Relaxed structures: R-3c Cr2O3(0001) on F-43m BAs(110)

4 cells of Cr2O3(0001) on 5 of BAs(110), with [1-210] along [001]; the film is strained by −1.3% and −3.3% in the plane and +1.7% along its normal. The learned potential PET-MAD placed the film on the substrate, for up to three pairs of terminations. DFT then relaxed up to 6 Å on each side of the interface, with the rest of the substrate held and the rest of the film rigid, and the same atoms of each slab alone.

The strained slab of R-3c Cr2O3(0001) alone (64 Cr and 96 O atoms), relaxed in r2SCAN+rVV10:
160
Lattice="0 4.7805 0 -16.9015 0 0 0 0 30.24" pbc="T T F"
Cr -10.106 0.739 6.511
Cr -1.655 0.739 6.511
Cr -14.331 3.129 6.511
Cr -5.88 3.129 6.511
O -14.381 1.427 7.02
O -5.93 1.427 7.02
O -8.592 1.523 7.016
O -0.141 1.523 7.016
O -11.575 1.599 7.022
O -3.124 1.599 7.022
O -10.156 3.817 7.02
O -1.705 3.817 7.02
O -12.818 3.913 7.016
O -4.367 3.913 7.016
O -15.8 3.989 7.022
O -7.349 3.989 7.022
Cr -12.928 0.732 8.07
Cr -4.477 0.732 8.07
Cr -8.703 3.122 8.07
Cr -0.252 3.122 8.07
Cr -15.744 0.729 8.264
Cr -7.293 0.729 8.264
Cr -11.518 3.119 8.264
Cr -3.068 3.119 8.264
O -12.918 2.248 9.339
O -4.468 2.248 9.339
O -15.833 2.363 9.343
O -10.037 2.384 9.336
O -7.382 2.363 9.343
O -1.586 2.384 9.336
O -8.693 4.638 9.339
O -0.242 4.638 9.339
O -14.262 4.775 9.336
O -11.607 4.754 9.343
O -5.811 4.775 9.336
O -3.157 4.754 9.343
Cr -10.117 0.729 10.332
Cr -1.666 0.729 10.332
Cr -14.342 3.119 10.332
Cr -5.891 3.119 10.332
Cr -12.928 0.734 10.664
Cr -4.477 0.734 10.664
Cr -8.702 3.124 10.664
Cr -0.252 3.124 10.664
O -11.422 1.468 11.654
O -8.809 1.464 11.657
O -2.972 1.468 11.654
O -0.358 1.464 11.657
O -14.337 1.629 11.658
O -5.887 1.629 11.658
O -15.648 3.858 11.654
O -13.034 3.854 11.657
O -7.197 3.858 11.654
O -4.583 3.854 11.657
O -10.112 4.019 11.658
O -1.661 4.019 11.658
Cr -15.757 0.729 12.639
Cr -7.306 0.729 12.639
Cr -11.532 3.119 12.639
Cr -3.081 3.119 12.639
Cr -10.106 0.724 12.983
Cr -1.655 0.724 12.983
Cr -14.331 3.114 12.983
Cr -5.88 3.114 12.983
O -15.751 2.214 13.963
O -7.3 2.214 13.963
O -12.829 2.379 13.965
O -10.215 2.375 13.968
O -4.378 2.379 13.965
O -1.764 2.375 13.968
O -11.525 4.604 13.963
O -3.075 4.604 13.963
O -14.441 4.765 13.968
O -8.604 4.769 13.965
O -5.99 4.765 13.968
O -0.153 4.769 13.965
Cr -12.941 0.724 14.948
Cr -4.49 0.724 14.948
Cr -8.715 3.114 14.948
Cr -0.265 3.114 14.948
Cr -15.739 0.728 15.292
Cr -7.288 0.728 15.292
Cr -11.514 3.118 15.292
Cr -3.063 3.118 15.292
O -14.239 1.468 16.272
O -11.626 1.464 16.275
O -5.789 1.468 16.272
O -3.175 1.464 16.275
O -8.703 1.629 16.276
O -0.253 1.629 16.276
O -15.851 3.854 16.275
O -10.014 3.858 16.272
O -7.4 3.854 16.275
O -1.563 3.858 16.272
O -12.929 4.019 16.276
O -4.478 4.019 16.276
Cr -10.123 0.729 17.257
Cr -1.672 0.729 17.257
Cr -14.349 3.119 17.257
Cr -5.898 3.119 17.257
Cr -12.922 0.724 17.601
Cr -4.472 0.724 17.601
Cr -8.697 3.114 17.601
Cr -0.246 3.114 17.601
O -10.117 2.214 18.581
O -1.666 2.214 18.581
O -15.646 2.379 18.583
O -13.032 2.375 18.586
O -7.195 2.379 18.583
O -4.581 2.375 18.586
O -14.342 4.604 18.581
O -5.892 4.604 18.581
O -11.421 4.769 18.583
O -8.807 4.765 18.586
O -2.97 4.769 18.583
O -0.356 4.765 18.586
Cr -15.755 0.721 19.464
Cr -7.305 0.721 19.464
Cr -11.53 3.112 19.464
Cr -3.079 3.112 19.464
Cr -10.098 0.731 20.007
Cr -1.647 0.731 20.007
Cr -14.324 3.121 20.007
Cr -5.873 3.121 20.007
O -14.426 1.461 20.895
O -8.591 1.477 20.885
O -5.975 1.461 20.895
O -0.14 1.477 20.885
O -11.523 1.631 20.884
O -3.072 1.631 20.884
O -12.816 3.867 20.885
O -10.2 3.851 20.895
O -4.365 3.867 20.885
O -1.75 3.851 20.895
O -15.749 4.021 20.884
O -7.298 4.021 20.884
Cr -12.926 0.727 21.912
Cr -4.475 0.727 21.912
Cr -8.701 3.117 21.912
Cr -0.25 3.117 21.912
Cr -15.731 0.722 22.237
Cr -7.28 0.722 22.237
Cr -11.505 3.113 22.237
Cr -3.055 3.113 22.237
O -14.266 0.059 23.192
O -5.816 0.059 23.192
O -12.834 2.207 23.191
O -4.383 2.207 23.191
O -15.882 2.312 23.201
O -7.431 2.312 23.201
O -10.041 2.45 23.192
O -1.59 2.45 23.192
O -8.609 4.598 23.191
O -0.158 4.598 23.191
O -11.656 4.702 23.201
O -3.205 4.702 23.201
Cr -10.102 0.71 23.406
Cr -1.651 0.71 23.406
Cr -14.328 3.1 23.406
Cr -5.877 3.1 23.406
